Relaxed structures from a DFT study of a free-standing (110) film of 10 cation layers cut from rock salt (Fm-3m) MgO; 2×2 cell, with 5 H2O taken up on each face per 50 Å² cell

They can include metastable forms, forms that only their symmetry keeps from distorting, and reference structures, such as a clean host or a free molecule. Many lattices were held, and may come from another functional. Learned potentials proposed many of the starting structures, and made any amorphous part.

A film (20 H, 40 Mg and 50 O atoms), relaxed in r2SCAN+rVV10:
110
Lattice="5.9211 0 0 0 8.3737 0 0 0 32.5" pbc="T T F"
O 4.572 8.371 6.994
H 5.154 0.766 7.193
H 5.155 7.602 7.194
H 3.01 1.874 7.421
H 3.01 6.494 7.42
H 0.127 2.657 7.509
H 0.127 5.712 7.51
O 0.038 1.984 8.186
O 0.038 6.386 8.186
O 2.983 2.351 8.251
O 2.983 6.018 8.251
H 1.224 -0.001 8.732
H 4.32 8.372 8.695
H 1.882 4.186 8.805
H 4.086 4.186 8.802
Mg 1.505 2.098 9.538
Mg 4.468 2.097 9.531
Mg 1.506 6.274 9.539
Mg 4.468 6.274 9.532
O 1.514 4.186 9.704
O 4.433 4.185 9.709
O 1.458 8.372 9.67
O 4.419 8.372 9.685
O 0.004 2.097 11.063
O 2.962 2.085 11.082
Mg 0.009 4.186 11.069
Mg 2.969 4.186 11.125
O 0.005 6.274 11.064
O 2.962 6.287 11.082
Mg 2.959 8.373 11.075
Mg 5.907 8.373 11.081
Mg 1.481 2.09 12.54
Mg 4.443 2.091 12.54
Mg 1.481 6.282 12.54
Mg 4.443 6.281 12.54
O 1.477 8.373 12.537
O 4.443 8.373 12.545
O 1.479 4.186 12.55
O 4.449 4.186 12.551
O 0.002 2.091 14.028
O 2.962 2.092 14.03
Mg 0.002 4.186 14.031
Mg 2.962 4.186 14.039
O 0.002 6.281 14.029
O 2.962 6.279 14.031
Mg 0.001 8.373 14.03
Mg 2.962 8.373 14.028
Mg 1.481 2.092 15.508
Mg 4.442 2.092 15.506
O 1.481 4.186 15.511
O 4.443 4.186 15.511
Mg 1.481 6.28 15.508
Mg 4.442 6.28 15.508
O 1.481 8.372 15.508
O 4.442 8.373 15.509
O 0.001 2.092 16.99
O 2.961 2.092 16.99
Mg 0.001 4.186 16.993
Mg 2.961 4.187 16.994
O 0.001 6.28 16.993
O 2.961 6.279 16.992
Mg 0.001 8.372 16.992
Mg 2.962 8.372 16.992
Mg 1.48 2.092 18.47
Mg 4.441 2.092 18.462
O 1.481 4.187 18.473
O 4.442 4.186 18.47
Mg 1.481 6.279 18.47
Mg 4.442 6.279 18.472
O 1.481 8.371 18.472
O 4.442 8.372 18.469
O 2.955 2.092 19.95
O 0.003 2.092 19.95
Mg 0.001 4.189 19.961
Mg 2.961 4.188 19.961
O 0.005 6.279 19.964
O 2.96 6.279 19.956
Mg 0.001 8.37 19.96
Mg 2.961 8.371 19.96
O 1.478 0.004 21.437
Mg 1.473 2.092 21.431
Mg 4.434 2.092 21.376
O 1.478 4.181 21.437
O 4.442 4.194 21.419
Mg 1.496 6.279 21.42
Mg 4.444 6.279 21.426
O 4.442 8.365 21.419
O 2.97 2.092 22.791
O 5.889 2.092 22.796
O 0.024 6.279 22.83
O 2.985 6.279 22.816
Mg 2.935 0.004 22.969
Mg 5.897 0.004 22.962
Mg 2.935 4.18 22.969
Mg 5.898 4.18 22.962
H 3.318 2.092 23.699
H 5.522 2.092 23.696
H 0.257 6.279 23.769
H 3.084 6.279 23.805
O 4.42 0.259 24.25
O 4.421 3.926 24.249
O 1.444 4.292 24.314
O 1.444 8.266 24.314
H 1.355 0.565 24.991
H 1.355 3.619 24.991
H 4.393 4.402 25.08
H 4.393 8.156 25.08
H 2.248 5.51 25.307
H 2.248 7.048 25.307
O 2.831 6.279 25.506

A film (20 H, 40 Mg and 50 O atoms), relaxed in r2SCAN+rVV10:
110
Lattice="5.9211 0 0 0 8.3737 0 0 0 32.6" pbc="T T F"
O 1.241 4.08 7.024
H 2.091 3.613 7.099
H 0.617 3.351 7.276
H 2.97 6.174 7.412
H 3.057 1.652 7.49
H 0.263 6.024 7.526
H 5.883 1.336 7.602
O 0.022 2.057 8.233
O 3.008 2.23 8.253
O 3.066 6.368 8.341
O 0.123 6.549 8.318
H 1.391 4.226 8.77
H 4.127 4.153 8.82
H 1.102 8.191 8.894
H 4.086 8.227 8.871
Mg 1.514 2.075 9.58
Mg 4.477 2.078 9.593
Mg 1.575 6.268 9.625
Mg 4.558 6.269 9.584
O 4.436 4.181 9.737
O 1.455 0.025 9.777
O 4.403 0.017 9.772
O 1.474 4.177 9.755
O 2.956 2.091 11.133
O 5.914 2.094 11.131
Mg 0.006 4.179 11.145
O 0.009 6.273 11.146
O 2.972 6.275 11.148
Mg 2.96 4.182 11.153
Mg 2.948 8.367 11.167
Mg 5.911 8.371 11.167
Mg 1.478 2.092 12.603
Mg 4.438 2.092 12.604
O 1.481 4.182 12.612
O 4.444 4.182 12.606
Mg 1.482 6.275 12.612
Mg 4.442 6.275 12.606
O 1.478 8.372 12.62
O 4.44 8.372 12.617
O 0 2.091 14.096
O 2.961 2.091 14.096
Mg 0.001 4.183 14.097
Mg 2.962 4.183 14.098
O 0.001 6.276 14.098
O 2.962 6.276 14.098
Mg 0 8.371 14.103
Mg 2.961 8.371 14.103
Mg 1.482 2.091 15.576
Mg 4.442 2.091 15.576
O 1.482 4.183 15.576
O 4.442 4.183 15.576
Mg 1.482 6.277 15.576
Mg 4.442 6.277 15.576
O 1.481 8.371 15.579
O 4.442 8.371 15.579
O 0.002 2.091 17.06
O 2.962 2.091 17.059
Mg 0.002 4.183 17.059
Mg 2.962 4.183 17.06
O 0.002 6.277 17.057
O 2.963 6.277 17.058
Mg 0.002 8.371 17.061
Mg 2.962 8.371 17.061
Mg 1.483 2.09 18.54
Mg 4.443 2.09 18.538
O 1.483 4.183 18.537
O 4.444 4.182 18.54
Mg 1.483 6.277 18.53
Mg 4.444 6.277 18.537
O 1.483 8.371 18.538
O 4.444 8.372 18.541
Mg 0.003 -0.001 20.029
O 2.965 2.09 20.024
O 5.92 2.09 20.032
Mg 0.003 4.181 20.029
Mg 2.964 4.182 20.029
O 0.001 6.277 20.018
O 2.97 6.277 20.018
Mg 2.964 8.372 20.029
Mg 1.491 6.277 21.444
O 1.484 0.004 21.488
Mg 1.481 2.09 21.494
Mg 4.429 2.09 21.488
O 1.484 4.175 21.487
O 4.447 4.188 21.505
Mg 4.452 6.277 21.499
O 4.447 8.365 21.505
O 2.94 2.089 22.884
O 5.901 2.09 22.899
O 0.036 6.276 22.864
O 2.955 6.276 22.86
Mg 0.027 4.189 23.031
Mg 2.99 4.188 23.038
Mg 0.027 8.364 23.03
Mg 2.99 8.365 23.037
H 5.667 2.09 23.837
H 0.404 6.277 23.764
H 2.607 6.277 23.768
H 2.841 2.089 23.874
O 1.504 4.442 24.318
O 1.504 8.109 24.317
O 4.48 0.102 24.383
O 4.481 4.074 24.383
H 1.531 0.211 25.148
H 1.531 3.965 25.149
H 4.571 4.747 25.061
H 4.57 7.801 25.058
H 3.675 1.318 25.377
H 3.675 2.856 25.377
O 3.092 2.087 25.576
